Relaxed structures: Pm-3m YbPd(110) on P-6m2 WC(10-10)

3 cells of YbPd(110) on 6 of WC(10-10), with [1-11] along [1-210]; the film is strained by +2.4% and −1.1% in the plane and −0.6% along its normal. The learned potential PET-MAD placed the film on the substrate, for up to three pairs of terminations. DFT then relaxed up to 6 Å on each side of the interface, with the rest of the substrate held and the rest of the film rigid, and the same atoms of each slab alone.

The interface (30 C, 15 Pd, 30 W and 15 Yb atoms), relaxed in r2SCAN+rVV10:
90
Lattice="0 5.8098 0 -8.4986 0 0 0 0 38.4" pbc="T T F"
W -5.668 0 7.673
W -2.835 0 7.673
W -0.002 0 7.673
W -5.668 2.905 7.673
W -2.835 2.905 7.673
W -0.002 2.905 7.673
C -7.086 1.452 8.399
C -4.253 1.452 8.399
C -1.42 1.452 8.399
C -7.086 4.357 8.399
C -4.253 4.357 8.399
C -1.42 4.357 8.399
W -5.667 1.453 10.104
W -2.834 1.453 10.104
W -0.002 1.453 10.104
W -5.667 4.357 10.104
W -2.834 4.357 10.104
W -0.002 4.357 10.104
C -7.087 0 10.96
C -4.254 0 10.96
C -1.421 0 10.96
C -7.087 2.905 10.96
C -4.254 2.905 10.96
C -1.421 2.905 10.96
W -5.666 0 12.634
W -2.833 0 12.634
W 0 0 12.634
W -5.666 2.905 12.634
W -2.833 2.905 12.634
W 0 2.905 12.634
C -7.082 1.453 13.473
C -4.249 1.453 13.473
C -1.416 1.453 13.473
C -7.082 4.357 13.473
C -4.249 4.357 13.473
C -1.416 4.357 13.473
W -5.668 1.452 15.146
W -2.83 1.452 15.146
W -5.667 4.359 15.147
W -2.831 4.355 15.147
W 0 1.452 15.158
W 0 4.357 15.158
C -7.085 0.001 15.999
C -4.248 0.002 15.965
C -7.082 2.908 15.992
C -4.25 2.902 15.965
C -1.413 2.904 16
C -1.417 5.806 15.992
W -2.832 0.001 17.653
W -8.484 2.905 17.684
W -5.666 2.902 17.654
W -2.844 2.908 17.665
W -5.655 5.804 17.663
W -0.014 5.808 17.684
C -4.25 1.451 18.337
C -4.25 4.357 18.263
C -1.409 1.431 18.421
C -7.089 1.471 18.422
C -1.438 4.349 18.468
C -7.06 4.365 18.467
Pd -6.931 2.988 20.217
Pd -1.565 5.722 20.217
Pd -4.231 1.469 20.4
Yb -7.183 0.155 20.535
Yb -1.317 2.746 20.535
Yb -4.25 4.365 20.566
Yb -2.789 0.501 22.906
Pd -0.004 1.446 22.885
Yb -5.715 2.385 22.901
Pd -2.878 3.381 23.02
Yb -0.004 4.351 23.014
Pd -5.633 5.311 23.026
Yb -7.086 0.478 25.408
Pd -4.253 1.446 25.408
Yb -1.42 2.414 25.408
Pd -7.086 3.383 25.408
Yb -4.253 4.351 25.408
Pd -1.42 5.319 25.408
Yb -2.837 0.477 27.857
Yb -5.67 2.413 27.857
Yb -0.004 4.35 27.857
Pd -0.004 1.445 28.062
Pd -2.837 3.382 28.062
Pd -5.67 5.318 28.062
Pd -4.257 1.44 30.132
Pd -7.09 3.377 30.132
Pd -1.424 5.314 30.132
Yb -7.086 0.476 30.578
Yb -1.421 2.412 30.578
Yb -4.254 4.349 30.578

The strained slab of Pm-3m YbPd(110) alone (15 Pd and 15 Yb atoms), relaxed in r2SCAN+rVV10:
30
Lattice="0 5.8098 0 -8.4986 0 0 0 0 24" pbc="T T F"
Yb -7.095 0.458 6.99
Yb -1.429 2.395 6.99
Yb -4.262 4.332 6.99
Pd -4.262 1.427 7.328
Pd -7.095 3.363 7.328
Pd -1.429 5.3 7.328
Pd -0.012 1.428 9.448
Pd -2.845 3.365 9.448
Pd -5.678 5.301 9.448
Yb -2.845 0.46 9.59
Yb -5.678 2.396 9.59
Yb -0.012 4.333 9.59
Yb -7.094 0.461 12.001
Pd -4.261 1.429 12.001
Yb -1.428 2.397 12.001
Pd -7.094 3.366 12.001
Yb -4.261 4.334 12.001
Pd -1.428 5.302 12.001
Yb -2.845 0.46 14.45
Yb -5.678 2.396 14.45
Yb -0.012 4.333 14.45
Pd -0.013 1.428 14.655
Pd -2.845 3.365 14.655
Pd -5.678 5.301 14.655
Pd -4.265 1.423 16.724
Pd -7.098 3.36 16.724
Pd -1.433 5.297 16.724
Yb -7.095 0.459 17.17
Yb -1.429 2.395 17.17
Yb -4.262 4.332 17.17
